Relaxed structures: amorphous SiO2/HfO2 with an oxide layer of 75% W and 25% Gd

Each slab has the added oxide between SiO2 below and HfO2 above. Learned potentials melted, quenched and relaxed it. DFT then relaxed only its middle, for up to 12 steps.

A slab (Gd2Hf24O117Si24W6), relaxed in r2SCAN:
173
Lattice="10.5 0 0 0 10.5 0 0 0 30" pbc="T T F"
O 6.88 1.986 5.231
O 9.453 3.037 5.221
O 0.9 5.006 5.324
O 8.8 5.603 5.445
O 7.811 8.13 5.466
O 8.746 0.333 5.604
O 3.539 5.602 5.622
O 6.226 5.941 5.724
Si 8.409 1.913 5.807
Si 9.922 4.499 5.841
O 1.839 7.519 5.835
O 4.389 0.881 5.883
O 4.967 3.49 5.93
Si 2.026 5.938 6.088
Si 7.684 6.596 6.068
O 2.057 10.131 6.136
Si 5.539 1.998 6.154
Si 4.941 5.082 6.241
O 10.185 8.838 6.154
Si 8.664 9.329 6.214
Si 1.22 8.806 6.578
Si 3.386 0.126 6.925
O 8.416 2.32 7.378
O 10.035 4.465 7.47
O 3.985 9.291 7.611
O 5.978 1.661 7.7
O 1.813 5.718 7.689
O 7.998 6.759 7.682
O 8.048 9.364 7.735
O 4.933 5.23 7.844
O 3.024 1.074 8.168
O 1.264 8.725 8.199
O 1.68 3.224 8.267
Si 0.859 4.606 8.384
O 5.887 7.891 8.393
Si 7.259 2.281 8.493
Si 7.469 8.053 8.534
Si 4.512 8.521 8.912
Si 2.754 2.337 9.11
O 6.693 3.66 9.109
Si 5.203 4.382 9.202
O 4.081 3.207 9.379
O 3.501 7.481 9.562
Si 0.478 8.739 9.612
O 7.958 1.379 9.659
O 10.156 10.14 9.701
O 10.064 7.403 9.822
O 0.354 4.964 9.858
O 4.884 9.704 9.998
O 7.695 8.304 10.122
Si 9.191 0.716 10.482
O 2.163 1.8 10.546
O 5.225 5.309 10.494
Si 9.867 5.997 10.648
O 8.402 5.487 10.934
O 1.527 8.598 10.863
Si 2.85 7.664 11.027
O 10.114 1.901 11.113
O 2.608 6.169 11.552
Si 4.93 9.623 11.601
Si 1.096 2.238 11.691
Si 7.836 8.871 11.65
O 8.497 10.354 11.659
O 1.41 3.789 11.993
O 3.849 8.496 12.002
Gd 6.592 5.208 12.066
O 0.158 6.081 12.147
O 4.631 0.621 12.212
O 6.317 9.091 12.199
Si 1.595 5.293 12.46
O 6.159 2.921 12.568
O 8.592 7.873 12.635
O 1.232 1.609 13.183
W 5.207 1.776 13.571
O 4.648 5.946 13.576
O 0.274 9.75 13.582
Gd 10.429 7.69 13.787
O 2.301 7.987 13.94
O 1.953 5.474 14.017
O 3.735 2.548 14.216
O 7.545 5.055 14.191
Si 0.876 0.506 14.322
W 3.47 6.824 14.583
O 5.521 0.339 14.675
O 6.276 2.748 15.106
O 2.296 0.406 15.258
O 4.705 8.02 15.296
O 10.417 0.869 15.626
W 7.489 3.977 15.565
O 9.483 6.356 15.586
O 9.127 3.275 15.739
Hf 3.085 2.178 16.218
Hf 4.643 9.768 16.248
O 2.871 6.388 16.338
O 0.1 8.715 16.282
O 3.634 3.981 16.883
O 7.018 4.952 17.031
W 9.529 7.438 16.967
O 4.503 1.268 17.113
Hf 9.534 1.867 17.243
O 2.993 9.295 17.174
Hf 1.285 10.247 17.198
O 0.886 4.737 17.286
O 1.586 1.739 17.435
O 7.876 7.919 17.403
O 7.599 1.878 17.557
O 6.045 9.798 17.621
W 2.496 5.172 17.707
O 9.9 0.069 18.247
O 10.338 6.828 18.442
Hf 6.119 1.214 18.671
O 9.959 3.054 18.733
O 5.537 3.259 18.843
O 5.552 6.849 18.789
Hf 6.452 5.077 18.959
O 2.752 6.404 19.061
Hf 6.71 8.627 19.134
O 2.55 3.822 19.322
O 1.662 10.137 19.284
O 4.36 10.334 19.472
O 7.475 0.032 19.682
O 8.049 5.532 19.89
O 8.423 8.264 19.978
Hf 0.753 3.119 20.108
Hf 9.48 10.124 20.221
Hf 4.195 3.118 20.392
Hf 9.637 6.663 20.37
Hf 4.159 6.989 20.38
W 2.961 10.281 20.504
O 5.505 1.668 20.75
O 5.064 5.047 20.692
O 0.036 1.35 20.817
O 2.697 1.67 20.763
O 0.302 4.98 20.792
O 5.596 8.358 20.803
O 0.121 8.504 20.845
O 2.921 8.493 20.929
O 4.173 3.245 22.435
O 9.422 3.24 22.427
O 4.173 6.745 22.434
O 9.421 6.744 22.427
O 4.174 10.247 22.434
O 9.423 10.245 22.431
O 1.453 3.246 22.622
O 6.702 3.247 22.628
O 1.452 6.745 22.627
O 6.702 6.748 22.634
O 1.454 10.244 22.625
O 6.704 10.249 22.629
Hf 0.339 1.494 22.908
Hf 5.588 1.498 22.918
Hf 0.34 4.993 22.909
Hf 5.59 4.997 22.919
Hf 0.34 8.495 22.91
Hf 5.591 8.499 22.917
Hf 2.924 3.245 24.017
Hf 8.178 3.245 24.015
Hf 2.927 6.744 24.018
Hf 8.18 6.745 24.018
Hf 2.926 10.245 24.017
Hf 8.177 10.247 24.017
O 1.781 1.497 24.433
O 4.224 1.495 24.394
O 7.033 1.498 24.442
O 9.476 1.496 24.387
O 1.781 4.995 24.439
O 4.224 4.996 24.393
O 7.035 4.996 24.445
O 9.476 4.993 24.384
O 1.782 8.496 24.44
O 4.224 8.494 24.39
O 7.034 8.501 24.444
O 9.476 8.49 24.386

A slab (Gd2Hf24O117Si24W6), relaxed in r2SCAN:
173
Lattice="10.5 0 0 0 10.5 0 0 0 31" pbc="T T F"
O 8.882 0.385 5.323
O 0.942 1.291 5.416
O 3.593 0.827 5.55
O 0.524 9.231 5.545
O 6.196 0.616 5.635
O 0.556 6.672 5.777
Si 10.387 0.167 5.903
O 7.774 2.646 6.116
O 2.601 3.229 6.058
Si 7.65 1.052 6.168
Si 2.325 1.642 6.159
O 9.667 4.363 6.274
O 2.803 8.039 6.282
Si 1.197 8.036 6.398
Si 4.857 0.524 6.533
O 7.023 5.058 6.539
O 5.389 7.23 6.465
Si 0.125 5.529 6.843
Si 8.195 3.984 6.895
O 4.294 5.002 6.87
Si 5.708 5.776 7.126
Si 4.173 8.086 7.142
O 4.696 9.592 7.235
Si 2.924 4.26 7.273
O 10.269 0.291 7.513
O 1.544 5.079 7.503
O 7.701 0.554 7.721
O 2.305 1.253 7.762
O 4.858 1.587 7.791
O 9.619 6.216 7.937
O 0.794 8.129 7.995
O 8.791 8.791 8.417
Si 8.999 10.402 8.423
O 8.339 3.732 8.492
O 3.883 7.493 8.636
Si 3.509 1.893 8.669
O 3.242 3.494 8.678
O 5.988 5.991 8.714
Si 9.894 7.629 8.674
Si 4.987 6.883 9.668
O 9.116 0.494 9.902
Si 8.423 3.818 10.108
O 3.496 1.377 10.204
O 10.079 7.207 10.21
O 5.641 8.195 10.378
O 7.496 2.542 10.637
O 9.897 3.499 10.736
O 8.13 5.333 10.661
O 4.333 5.836 10.707
Si 8.146 1.086 11.072
Si 8.961 6.646 11.256
O 7.991 7.938 11.366
O 7.029 10.419 11.36
Si 6.667 8.818 11.472
O 1.266 1.941 11.558
Si 2.873 1.959 11.591
O 3.406 3.479 11.774
Si 10.37 2.614 12.024
Si 3.838 5.027 12.003
O 9.217 1.457 12.256
O 2.614 5.91 12.633
O 9.601 6.382 12.681
O 3.222 0.905 12.831
O 6.049 8.52 12.95
O 5.029 4.988 13.1
O 1.229 9.289 13.262
O 0.087 3.52 13.363
O 7.448 3.572 14.066
O 7.09 6.227 14.056
W 2.302 10.336 14.142
Si 2.263 5.966 14.21
Si 6.842 7.822 14.178
O 1.229 1.43 14.41
Gd 9.164 5.155 14.356
W 6.023 4.449 14.618
O 3.804 9.324 14.579
O 2.333 4.391 14.666
O 0.829 6.474 14.662
O 8.148 8.591 14.672
O 3.496 6.723 14.987
Gd 10.284 8.357 15.042
W 1.16 3.074 15.234
O 4.905 3.277 15.219
O 5.836 7.939 15.512
O 8.531 1.25 15.556
Si 4.203 8.067 15.572
O 1.573 9.907 15.812
O 10.133 3.632 15.895
O 8.979 6.67 16.324
O 6.576 5.093 16.353
O 2.251 2.703 16.608
O 9.471 9.431 16.873
W 8.829 0.648 17.136
O 3.785 8.325 17.074
Hf 7.541 7.901 17.283
O 0.811 7.835 17.386
O 0.049 1.089 17.542
O 7.356 2.744 17.496
O 1.174 5.031 17.46
O 7.124 9.949 17.47
Hf 2.886 4.23 17.941
Hf 10.24 6.244 17.92
Hf 1.034 9.683 17.921
O 4.878 4.061 18.121
W 6.894 4.294 18.111
O 6.026 7.014 18.238
O 5.125 1.344 18.441
O 8.62 4.912 18.619
O 8.736 7.737 18.814
Hf 4.252 7.777 18.93
O 8.267 0.945 19.045
O 3.044 6.105 19.121
O 2.649 9.469 19.099
W 6.356 0.297 19.167
O 2.716 2.916 19.322
O 5.552 9.259 19.578
O 0.108 9.753 19.747
O 6.514 3.954 19.877
O 0.16 6.202 19.919
Hf 4.806 2.812 20.104
O 0.041 2.759 20.16
O 6.284 1.188 20.71
Hf 9.507 1.062 20.791
Hf 9.535 4.481 20.814
Hf 9.45 7.99 20.75
O 3.65 1.288 21.032
Hf 2.124 6.235 20.98
O 3.628 7.919 20.957
Hf 2.06 9.662 21.021
O 3.773 4.325 21.053
O 8.288 9.699 21.13
Hf 1.899 2.698 21.18
O 8.351 6.272 21.21
O 8.353 2.776 21.267
O 1.032 7.98 21.408
O 1.021 0.865 21.49
O 1.077 4.566 21.538
O 5.543 2.83 22.285
O 5.611 6.287 22.323
O 5.576 9.739 22.403
O 9.052 0.96 22.795
O 9.068 4.526 22.806
O 9.058 8.036 22.812
O 3.109 9.763 22.837
Hf 4.646 0.993 22.865
O 3.071 2.772 22.936
Hf 4.652 4.579 22.911
O 3.107 6.241 22.852
Hf 4.657 8.007 22.873
Hf 7.553 2.766 23.147
Hf 7.552 6.269 23.147
Hf 7.553 9.767 23.15
O 6.662 1.017 23.772
O 0.638 2.757 23.803
O 6.664 4.517 23.765
O 0.637 6.263 23.806
O 6.662 8.017 23.774
O 0.636 9.761 23.815
Hf 10.074 1.015 24.52
Hf 10.076 4.515 24.507
Hf 10.075 8.015 24.515
O 3.715 1.013 24.693
Hf 2.388 2.762 24.74
O 3.717 4.517 24.691
Hf 2.389 6.263 24.742
O 3.719 8.015 24.703
Hf 2.389 9.761 24.745
O 8.86 2.765 24.866
O 8.858 6.259 24.862
O 8.858 9.761 24.872
O 1.349 1.015 25.589
O 1.349 4.51 25.579
O 1.348 8.009 25.587

A slab (Gd2Hf24O117Si24W6), relaxed in r2SCAN:
173
Lattice="10.5 0 0 0 10.5 0 0 0 30" pbc="T T F"
O 8.595 2.858 5.01
O 0.786 3.398 5.186
O 10.207 0.818 5.275
O 5.875 2.416 5.332
O 2.65 5.409 5.349
O 3.262 2.797 5.485
Si 10.053 2.413 5.613
O 3.583 8.041 5.559
O 1.741 9.798 5.551
O 4.184 0.282 5.771
Si 7.246 3.088 5.912
Si 2.167 3.931 5.89
Si 4.482 1.883 6.016
O 9.866 8.601 5.969
O 5.073 6.066 6.123
Si 3.209 9.513 6.146
Si 0.245 10.005 6.085
O 7.181 4.684 6.194
Si 3.532 6.531 6.163
O 7.477 7.368 6.16
Si 6.567 6.095 6.697
Si 8.673 8.107 6.993
O 10.048 2.59 7.223
O 7.49 2.323 7.321
O 2.063 4.099 7.524
O 4.572 2.184 7.605
O 2.935 6.519 7.683
O 3.147 9.309 7.748
O 0.291 10.341 7.675
O 8.343 9.506 7.787
Si 8.811 2.454 8.243
O 6.499 6.269 8.318
O 8.938 7.068 8.262
Si 2.335 5.307 8.595
Si 9.527 10.202 8.685
Si 4.067 2.634 9.093
O 8.985 1.138 9.156
O 8.863 3.713 9.279
Si 7.638 6.892 9.276
Si 3.244 10.046 9.255
O 3.217 1.204 9.417
O 3.386 4.176 9.387
O 1.086 5.797 9.43
O 6.848 8.146 9.921
O 5.419 2.789 9.983
O 9.938 9.373 10.007
O 4.628 9.527 9.95
O 2.041 9.384 10.124
O 8.077 5.953 10.48
Si 8.659 4.462 10.707
O 4.428 7.002 10.722
Si 5.413 8.317 10.669
Si 0.874 5.884 11.04
Si 0.705 9.031 10.967
O 10.142 4.841 11.413
O 0.578 7.444 11.377
Si 5.846 3.324 11.47
O 7.472 3.683 11.51
O 2.34 5.491 11.651
O 4.98 4.68 11.816
Si 3.931 5.89 11.823
O 5.826 8.62 12.199
O 0.67 9.904 12.327
O 5.441 2.185 12.5
O 3.965 6.601 13.296
O 9.347 1.708 13.537
O 7.746 9.738 13.612
O 2.582 8.83 13.7
Si 6.289 8.932 13.688
Si 1.462 10.036 13.758
O 2.314 0.858 14.011
Gd 4.487 1.299 14.141
Si 2.875 7.353 14.214
O 8.415 5.371 14.333
W 8.245 0.807 14.496
O 1.533 6.566 14.474
O 6.629 7.541 14.543
O 5.259 9.817 14.478
O 5.819 4.813 14.796
O 6.832 1.769 14.853
O 0.343 9.667 14.931
O 1.777 3.902 15.073
Gd 10.479 5.417 15.215
W 7.027 5.894 15.301
O 3.651 7.455 15.714
O 9.531 7.459 15.819
O 4.291 2.799 15.896
O 9.607 3.263 15.952
O 8.906 0.256 16.156
W 2.809 3.56 16.441
W 9.851 9.079 16.5
O 7.938 5.248 17.041
O 5.896 6.439 17.027
O 5.067 9.271 17.248
W 4.466 7.673 17.316
O 2.01 2.353 17.503
O 0.202 5.079 17.548
O 3.088 5.074 17.468
O 0.838 9.039 17.497
W 9.136 3.656 17.586
O 7.615 2.67 17.776
O 8.532 8.864 17.845
O 3.003 7.636 18.492
O 10.107 2.662 18.795
Hf 6.887 5.704 18.847
Hf 1.671 5.698 18.872
O 5.552 7.45 19.142
O 2.876 0.295 19.247
O 8.131 0.455 19.321
O 5.782 3.983 19.283
O 0.394 0.29 19.387
O 5.712 0.398 19.357
Hf 1.609 1.945 19.442
O 0.612 7.314 19.448
O 8.519 4.592 19.464
Hf 1.624 9.174 19.476
Hf 7.173 9.171 19.464
Hf 6.924 2.055 19.602
O 1.294 4.028 19.824
O 7.97 7.125 19.765
O 3.295 5.669 20.34
O 3.288 2.34 20.569
Hf 4.291 0.352 20.715
Hf 9.498 0.472 20.806
Hf 9.888 3.798 20.755
Hf 4.46 4.001 20.811
Hf 4.412 7.377 20.832
Hf 9.655 7.471 20.836
O 3.17 8.96 20.862
O 8.42 2.289 20.961
O 8.457 9.201 20.998
O 5.707 9.093 21.218
O 0.475 2.052 21.282
O 5.665 2.176 21.274
O 5.687 5.695 21.296
O 10.465 5.66 21.338
O 0.446 9.116 21.256
O 4.483 0.391 22.912
O 9.734 0.397 22.906
O 4.48 3.895 22.91
O 9.728 3.897 22.907
O 4.482 7.395 22.913
O 9.731 7.389 22.91
O 1.759 0.39 23.108
O 7.011 0.391 23.099
O 1.757 3.892 23.113
O 7.007 3.892 23.1
O 1.759 7.385 23.111
O 7.009 7.392 23.101
Hf 0.644 2.141 23.394
Hf 5.893 2.141 23.391
Hf 0.643 5.638 23.4
Hf 5.893 5.641 23.39
Hf 0.646 9.139 23.393
Hf 5.892 9.142 23.394
Hf 3.23 0.389 24.498
Hf 8.48 0.391 24.49
Hf 3.231 3.889 24.499
Hf 8.477 3.891 24.491
Hf 3.23 7.388 24.5
Hf 8.478 7.39 24.492
O 2.082 2.14 24.924
O 4.523 2.14 24.864
O 7.33 2.141 24.917
O 9.771 2.143 24.863
O 2.084 5.638 24.931
O 4.526 5.641 24.867
O 7.331 5.642 24.916
O 9.772 5.64 24.871
O 2.082 9.137 24.923
O 4.524 9.143 24.87
O 7.332 9.142 24.918
O 9.772 9.144 24.86

A slab (Gd2Hf24O117Si24W6), relaxed in r2SCAN:
173
Lattice="10.5 0 0 0 10.5 0 0 0 30" pbc="T T F"
O 2.804 2.815 5.072
O 8.186 3.61 5.054
O 5.684 2.677 5.22
O 4.209 0.537 5.283
O 9.304 6.249 5.31
O 7.726 0.898 5.438
O 0.268 4.088 5.394
O 0.856 7.983 5.495
Si 4.201 2.12 5.646
Si 7.235 2.443 5.728
Si 9.264 4.665 5.727
O 8.827 8.846 5.737
O 6.186 9.282 5.716
O 3.549 8.567 5.803
Si 1.425 3.113 5.964
Si 9.853 7.605 6.046
Si 4.667 9.713 6.104
Si 7.643 9.903 6.129
O 0.707 1.694 6.358
Si 2.077 8.446 6.479
O 1.689 9.894 7.083
O 4.124 2.274 7.251
O 1.978 3.761 7.349
O 8.797 4.752 7.282
O 7.365 2.613 7.351
Si 0.971 0.713 7.641
O 2.145 7.383 7.711
O 10.065 7.369 7.673
O 4.688 10.034 7.693
O 7.71 10.076 7.74
Si 2.926 2.761 8.218
Si 7.881 3.848 8.268
O 10.11 0.345 8.404
O 1.993 1.491 8.648
Si 0.854 7.152 8.676
O 6.591 4.564 8.923
Si 8.747 10.165 9.015
Si 5.086 10.39 9.18
O 5.606 1.444 9.418
O 3.519 3.646 9.376
O 8.849 3.37 9.488
O 0.826 5.762 9.52
O 6.022 9.14 9.527
O 8.963 8.685 9.681
O 1.139 8.273 9.873
O 6.574 6.742 10.207
O 8.235 0.514 10.307
Si 6.397 5.172 10.418
O 4.14 0.045 10.573
Si 6.136 8.158 10.775
Si 3.677 3.96 10.935
Si 4.981 1.42 10.967
Si 8.865 3.68 11.089
O 4.939 4.941 11.069
Si 0.955 5.369 11.109
Si 8.869 8.238 11.264
O 7.503 4.514 11.39
O 10.244 4.396 11.516
O 2.315 4.576 11.477
Si 1.121 8.301 11.499
O 4.013 2.527 11.605
O 4.764 8.05 11.606
O 7.351 8.749 11.668
Si 7.863 1.023 11.818
O 9.022 6.76 11.787
O 6.266 1.319 11.909
O 8.767 2.348 11.99
O 1.114 6.733 12.008
O 10.205 8.975 11.985
O 2.365 9.008 12.266
O 8.088 0.141 13.155
W 3.981 8.649 13.221
O 5.62 9.428 13.644
O 3.859 7.097 13.897
Gd 9.691 6.861 13.991
Si 7.251 9.521 14.025
O 7.997 8.149 14.164
O 0.466 4.97 14.544
O 1.119 7.716 14.822
O 3.183 9.553 14.86
O 5.512 2.149 15.03
O 7.117 10.232 15.517
W 2.275 8.373 15.988
W 6.581 1.381 16.139
O 3.065 4.337 16.131
W 1.27 4.533 16.079
O 8.083 2.363 16.364
O 9.443 7.413 16.35
O 3.517 7.235 16.569
O 8.221 5.151 16.81
O 0.296 3.281 16.972
O 1.11 5.874 17.191
O 1.438 8.941 17.434
O 5.812 1.222 17.73
Hf 4.055 5.547 17.696
W 8.531 6.792 17.717
O 7.061 7.84 17.675
Hf 8.877 3.552 17.818
O 5.753 4.767 17.817
O 9.385 5.196 18.951
O 9.558 7.601 19.143
O 3.338 4.628 19.211
O 7.544 3.05 19.252
O 4.647 6.82 19.305
O 2.077 2.537 19.441
O 10.089 2.6 19.479
O 4.904 9.915 19.532
O 7.396 9.943 19.491
Gd 1.024 4.64 19.581
O 7.242 6.366 19.596
O 1.78 6.692 19.587
O 2.119 10.257 19.606
O 10.218 10.304 19.627
Hf 6.218 8.234 19.737
Hf 6.125 1.091 19.826
O 5.087 2.844 19.817
Hf 6.133 4.599 19.806
Hf 0.925 8.457 19.756
W 1.008 1.207 20.157
Hf 3.506 3.148 21.022
Hf 8.781 6.394 20.972
Hf 3.38 6.467 20.965
Hf 8.72 9.908 21.016
Hf 8.77 3.017 21.073
Hf 3.632 9.928 21.087
O 7.688 1.266 21.191
O 7.652 8.171 21.245
O 2.395 8.329 21.227
O 7.6 4.638 21.295
O 2.315 4.718 21.441
O 4.871 4.849 21.431
O 10.12 4.753 21.449
O 10.21 8.267 21.439
O 4.894 1.093 21.506
O 2.273 1.278 21.536
O 4.932 8.231 21.467
O 10.225 1.321 21.567
O 3.766 2.988 23.14
O 9.017 2.996 23.143
O 3.772 6.494 23.139
O 9.02 6.493 23.144
O 3.77 9.999 23.143
O 9.021 9.993 23.143
O 1.045 2.994 23.339
O 6.295 2.991 23.337
O 1.047 6.492 23.333
O 6.297 6.494 23.34
O 1.047 9.993 23.341
O 6.299 9.994 23.334
Hf 5.18 1.242 23.627
Hf 10.433 1.242 23.627
Hf 5.184 4.742 23.623
Hf 10.431 4.743 23.627
Hf 5.185 8.244 23.625
Hf 10.433 8.242 23.627
Hf 2.518 2.991 24.726
Hf 7.766 2.992 24.727
Hf 2.519 6.491 24.722
Hf 7.77 6.492 24.73
Hf 2.519 9.992 24.728
Hf 7.768 9.993 24.727
O 3.812 1.244 25.102
O 9.06 1.245 25.098
O 3.813 4.742 25.093
O 9.062 4.744 25.102
O 3.813 8.244 25.094
O 9.063 8.242 25.1
O 1.37 1.243 25.154
O 6.619 1.242 25.153
O 1.372 4.745 25.152
O 6.621 4.742 25.151
O 1.372 8.24 25.153
O 6.622 8.246 25.155

A slab (Gd2Hf24O117Si24W6), relaxed in r2SCAN:
173
Lattice="10.5 0 0 0 10.5 0 0 0 30" pbc="T T F"
O 7.322 1.73 5.088
O 6.641 9.567 5.168
O 9.236 10.458 5.197
O 0.609 8.67 5.313
O 7.77 4.581 5.406
O 7.495 7.1 5.354
Si 7.697 0.242 5.64
O 1.306 0.767 5.556
O 10.034 6.24 5.619
O 2.22 6.694 5.813
O 4.83 7.526 5.755
Si 6.352 8.117 5.9
Si 0.179 10.134 5.851
O 3.028 2.708 6.027
Si 7.357 3.101 5.994
Si 8.454 5.959 5.996
O 4.219 4.967 6.116
Si 0.727 7.261 6.114
Si 3.73 6.478 6.38
O 5.844 3.1 6.612
Si 1.938 1.7 6.729
Si 4.263 3.494 6.783
O 8.655 2.882 6.923
O 7.672 0.173 7.274
O 0.671 2.4 7.529
O 6.643 8.289 7.483
O 0.143 10.117 7.481
O 8.443 6.073 7.629
O 0.541 7.594 7.714
O 2.887 0.908 7.815
O 3.634 6.554 7.978
Si 9.725 2.888 8.111
Si 7.491 9.409 8.283
O 3.903 3.24 8.375
Si 0.024 8.908 8.562
O 10.012 4.357 8.745
O 8.913 8.755 8.678
O 5.211 0.906 8.941
Si 3.814 1.682 8.859
Si 8.998 5.583 9.027
O 9.075 2.087 9.431
Si 3.6 6.714 9.559
O 6.874 9.685 9.731
O 7.643 5.276 9.892
O 3.689 8.29 9.938
O 9.863 6.583 9.951
O 0.705 9.368 9.956
O 2.199 6.005 10.061
Si 5.905 0.327 10.289
O 3.248 1.586 10.329
O 4.775 6.047 10.462
O 6.775 1.568 10.842
Si 8.318 2.061 10.886
O 1.629 3.486 10.971
Si 1.984 5.019 11.326
Si 2.174 2.016 11.414
Si 3.925 8.863 11.447
O 4.935 10.136 11.387
O 1.05 0.876 11.529
Si 7.624 4.985 11.476
Si 10.062 6.699 11.54
O 8.274 3.518 11.625
Si 0.911 9.54 11.654
O 10.482 8.14 11.938
O 9.003 1.105 11.994
O 2.471 9.215 12.005
O 0.671 5.617 12.149
O 3.3 5.099 12.244
O 6.202 5.131 12.241
Si 4.703 5.991 12.16
O 8.703 6.01 12.225
O 4.585 7.677 12.416
O 3.07 2.1 12.778
O 0.317 9.973 13.239
O 0.128 2.972 13.286
W 10.203 1.204 13.454
O 4.748 5.827 13.941
Gd 9.902 4.822 14.15
O 4.946 3.125 14.378
O 7.699 4.287 14.516
W 3.024 2.44 14.607
O 9.504 7.116 14.618
O 1.536 1.271 14.73
O 2.251 3.952 14.71
O 9.099 1.215 14.796
W 5.938 4.619 14.755
O 2.543 6.821 14.783
O 3.762 9.469 14.769
O 6.657 6.789 14.99
O 7.782 9.316 15.006
Hf 4.57 7.801 15.054
W 8.216 7.396 15.788
O 6.015 1.03 16.053
O 0.488 5.314 16.088
Gd 2.193 10.058 16.209
O 3.494 1.801 16.304
W 1.895 6.445 16.394
O 5.561 4.803 16.451
O 5.925 8.702 16.539
W 7.185 10.284 16.451
O 1.058 8.15 16.652
O 8.609 5.937 16.848
O 3.721 7.584 16.852
O 2.999 5.188 17.228
O 8.643 8.56 17.204
O 8.482 0.769 17.262
O 0.61 10.359 17.927
Hf 4.521 1.383 18.002
O 3.664 10.074 17.956
Hf 4.889 8.491 18.347
O 6.204 10.339 18.341
O 0.128 3.224 18.408
O 5.512 3.213 18.449
O 0.895 6.5 18.35
O 5.927 6.569 18.39
Hf 4.578 5.04 18.497
Hf 9.802 5.167 18.488
Hf 10.334 8.534 18.55
Hf 9.933 1.227 18.749
O 3.045 2.147 19.005
O 8.999 6.967 19.3
O 8.115 4.611 19.423
O 3.631 7.41 19.477
O 9.097 9.864 19.523
O 8.209 1.74 19.765
O 3.047 4.778 19.84
Hf 1.659 3.18 19.93
Hf 7.18 6.535 19.946
Hf 6.816 3.141 20.003
Hf 1.979 6.591 20.08
Hf 7.266 10.378 20.052
O 6.253 8.459 20.216
O 0.734 8.225 20.338
O 5.775 1.372 20.444
O 0.499 1.572 20.438
O 0.471 4.95 20.393
O 5.786 4.961 20.435
O 1.751 3.162 22.084
O 6.999 3.166 22.078
O 1.753 6.667 22.083
O 7.001 6.663 22.076
O 1.752 10.164 22.088
O 7.002 10.164 22.077
O 4.47 3.164 22.269
O 9.725 3.166 22.277
O 4.475 6.665 22.277
O 9.723 6.668 22.272
O 4.474 10.167 22.27
O 9.727 10.164 22.278
Hf 0.342 1.415 22.569
Hf 5.59 1.416 22.557
Hf 0.338 4.918 22.563
Hf 5.588 4.914 22.559
Hf 0.342 8.415 22.568
Hf 5.59 8.416 22.557
Hf 3.004 3.163 23.667
Hf 8.251 3.164 23.664
Hf 3.004 6.664 23.668
Hf 8.251 6.664 23.662
Hf 3.009 10.164 23.669
Hf 8.254 10.163 23.663
O 1.71 1.416 24.045
O 6.958 1.417 24.031
O 1.706 4.919 24.035
O 6.954 4.915 24.034
O 1.712 8.414 24.043
O 6.958 8.416 24.032
O 4.154 1.415 24.086
O 9.399 1.414 24.09
O 4.149 4.911 24.088
O 9.396 4.917 24.087
O 4.154 8.418 24.087
O 9.4 8.412 24.09
